Relaxed structures from a DFT study of a free-standing (111) film of 5 cation layers cut from polar orthorhombic (Pca21) Hf0.5Zr0.5O2; polar axis c, Hf and Zr in alternate planes, with 3 H2O taken up on each face per 45 Å² cell

They can include metastable forms, forms that only their symmetry keeps from distorting, and reference structures, such as a clean host or a free molecule. Many lattices were held, and may come from another functional. Learned potentials proposed many of the starting structures, and made any amorphous part.

A film (12 H, 10 Hf, 46 O and 10 Zr atoms), relaxed in r2SCAN+rVV10:
78
Lattice="7.1419 0 0 3.5415 6.3552 0 0 0 31.3" pbc="T T F"
H 3.595 5.241 7.003
H 2.394 3.396 7.463
O 3.655 4.444 7.539
H 7.946 3.335 7.581
O 1.618 2.816 7.722
H 5.833 4.282 7.653
H 8.443 5.932 7.926
O 6.607 4.743 8.01
H 5.349 6.122 8.206
O 1.132 0.187 8.779
O 8.787 5.99 8.825
O 3.743 2.568 9.282
Zr 3.542 4.8 9.609
Zr 1.9 1.818 9.828
O 6.95 2.545 9.753
Hf 7.164 4.656 10.01
Hf 5.287 1.457 10.055
O 9.032 3.872 10.522
O 3.435 0.303 10.566
O 5.208 4.479 10.657
O 6.55 0.063 10.96
O 1.613 1.571 11.851
O 4.756 2.058 11.879
O 7.228 4.591 12.185
Zr 3.485 0.495 12.745
Zr 5.389 3.759 12.836
O 3.391 4.505 12.816
Hf 7.161 0.282 12.945
Hf 8.835 3.42 12.912
O 6.975 2.3 13.51
O 5.409 5.828 13.527
O 5.215 0.094 13.641
O 2.934 2.093 13.976
O 8.269 4.065 14.766
O 5.154 3.534 14.86
O 7.232 0.237 15.143
Zr 7.048 2.485 15.676
O 3.389 0.151 15.758
Zr 8.935 5.724 15.797
Hf 5.226 5.411 15.887
Hf 3.596 2.292 15.952
O 5.43 1.456 16.496
O 3.37 4.3 16.488
O 1.626 2.101 16.605
O 6.516 4.1 16.924
O 4.649 6.058 17.735
O 8.728 5.542 17.842
O 3.654 2.253 18.114
Zr 1.798 1.382 18.714
O 6.941 2.144 18.707
Zr 3.455 4.493 18.704
Hf 5.246 1.065 18.856
Hf 7.143 4.271 18.894
O 8.961 3.442 19.442
O 6.892 6.302 19.361
O 5.197 4.082 19.573
O 10.038 6.106 19.964
O 4.633 1.7 20.701
O 1.594 1.18 20.759
O 7.242 4.312 21.094
Zr 3.375 0.116 21.495
O 3.292 4.11 21.651
Hf 8.746 3.001 21.811
Zr 5.349 3.389 21.754
Hf 10.645 6.305 21.933
O 6.893 1.981 22.309
O 5.332 5.476 22.277
O 8.637 6.199 22.634
O 2.798 1.618 22.908
H 8.471 5.378 23.197
H 3.468 2.074 23.469
O 8.498 3.914 23.684
O 4.855 3.122 23.762
O 3.545 5.547 24.121
H 5.468 2.516 24.191
H 4.273 4.891 24.162
H 7.857 3.549 24.297
H 9.902 4.979 24.275

A film (12 H, 10 Hf, 46 O and 10 Zr atoms), relaxed in r2SCAN+rVV10:
78
Lattice="7.1419 0 0 3.5415 6.3552 0 0 0 31.1" pbc="T T F"
H 4.145 4.139 6.976
H 2.254 3.401 7.294
O 3.373 4.608 7.316
H 6.381 5.254 7.32
H 7.83 3.238 7.433
O 1.533 2.737 7.518
H 0.859 0.327 7.673
H 8.81 5.917 7.673
O 6.563 4.461 7.831
O 1.151 0.196 8.582
O 8.788 6.022 8.63
O 3.769 2.595 9.066
Zr 3.547 4.807 9.412
Zr 1.923 1.834 9.648
O 6.96 2.552 9.629
Hf 7.15 4.667 9.798
Hf 5.298 1.467 9.872
O 9.036 3.88 10.293
O 3.44 0.315 10.361
O 5.202 4.536 10.49
O 6.53 0.06 10.799
O 1.627 1.577 11.665
O 4.736 2.08 11.686
O 7.243 4.602 11.993
Zr 3.49 0.498 12.556
O 3.389 4.506 12.644
Hf 8.835 3.423 12.739
Zr 5.398 3.769 12.651
Hf 7.162 0.281 12.765
O 6.975 2.304 13.321
O 5.415 5.831 13.345
O 5.213 0.111 13.467
O 2.927 2.087 13.801
O 8.266 4.069 14.586
O 5.156 3.535 14.675
O 7.235 0.239 14.965
Zr 7.047 2.485 15.495
O 3.388 0.151 15.591
Zr 8.936 5.728 15.621
Hf 5.227 5.41 15.709
Hf 3.594 2.291 15.772
O 5.431 1.458 16.318
O 3.37 4.3 16.308
O 1.623 2.106 16.429
O 6.512 4.096 16.748
O 4.648 6.057 17.558
O 8.729 5.542 17.665
O 3.653 2.252 17.937
Zr 1.797 1.38 18.538
O 6.939 2.141 18.535
Zr 3.454 4.491 18.527
Hf 5.244 1.064 18.682
Hf 7.14 4.269 18.718
O 6.892 6.299 19.186
O 8.96 3.441 19.266
O 5.195 4.081 19.399
O 10.036 6.103 19.789
O 4.632 1.697 20.528
O 1.594 1.178 20.583
O 7.24 4.309 20.92
Zr 3.373 0.113 21.32
O 3.291 4.106 21.479
Hf 8.744 2.999 21.637
Zr 5.347 3.386 21.582
Hf 10.643 6.302 21.758
O 6.892 1.978 22.134
O 5.33 5.473 22.103
O 8.635 6.196 22.459
O 2.796 1.615 22.734
H 8.469 5.375 23.023
H 3.466 2.07 23.295
O 8.497 3.911 23.51
O 4.854 3.118 23.588
O 3.542 5.545 23.947
H 5.467 2.513 24.018
H 4.271 4.892 23.989
H 7.856 3.546 24.124
H 9.9 4.974 24.099

A film (12 H, 10 Hf, 46 O and 10 Zr atoms), relaxed in r2SCAN+rVV10:
78
Lattice="7.1419 0 0 3.5415 6.3552 0 0 0 31.4" pbc="T T F"
H 3.588 5.241 7.023
H 2.388 3.395 7.481
H 7.94 3.334 7.598
O 3.649 4.444 7.559
O 1.612 2.815 7.74
H 5.827 4.282 7.671
H 8.436 5.932 7.945
O 6.601 4.743 8.028
H 5.342 6.123 8.223
O 1.126 0.187 8.798
O 8.78 5.99 8.844
O 3.737 2.569 9.301
Zr 3.536 4.8 9.628
Zr 1.893 1.818 9.848
O 6.944 2.545 9.771
Hf 7.157 4.655 10.028
Hf 5.28 1.457 10.074
O 9.025 3.872 10.541
O 3.429 0.303 10.585
O 5.202 4.479 10.676
O 6.544 0.063 10.98
O 1.607 1.571 11.871
O 4.749 2.059 11.898
O 7.222 4.592 12.204
Zr 3.479 0.495 12.763
O 3.384 4.505 12.837
Hf 8.827 3.42 12.934
Zr 5.383 3.758 12.857
Hf 7.155 0.283 12.966
O 6.97 2.301 13.531
O 5.403 5.828 13.547
O 5.209 0.096 13.66
O 2.926 2.092 13.996
O 8.26 4.067 14.788
O 5.15 3.531 14.879
O 7.228 0.24 15.165
Zr 7.044 2.486 15.702
O 3.385 0.152 15.774
Zr 8.931 5.727 15.817
Hf 5.225 5.41 15.905
Hf 3.588 2.287 15.97
O 5.425 1.456 16.523
O 3.366 4.301 16.498
O 1.62 2.107 16.634
O 6.499 4.096 16.954
O 4.65 6.061 17.752
O 8.719 5.537 17.858
O 3.647 2.257 18.132
O 6.935 2.144 18.749
Zr 3.452 4.486 18.692
Zr 1.796 1.378 18.755
Hf 5.23 1.067 18.887
Hf 7.136 4.272 18.93
O 6.894 6.3 19.385
O 8.968 3.443 19.482
O 5.176 4.091 19.613
O 10.037 6.102 19.954
O 4.58 1.699 20.736
O 1.631 1.158 20.803
O 7.255 4.355 21.109
Zr 3.41 0.102 21.55
Hf 8.729 3.012 21.843
Zr 5.345 3.398 21.802
O 3.267 4.145 21.77
Hf 3.524 6.303 21.898
O 6.855 2 22.136
O 5.334 5.475 22.34
O 8.706 6.175 22.71
O 2.779 1.593 23.006
H 8.567 5.334 23.266
H 3.496 2.014 23.532
O 8.313 3.84 23.675
O 5.006 3.05 23.802
H 7.469 3.66 24.104
O 0.327 0.335 24.173
H 1.213 0.743 24.179
H 4.533 3.75 24.265
H 6.842 1.046 24.377
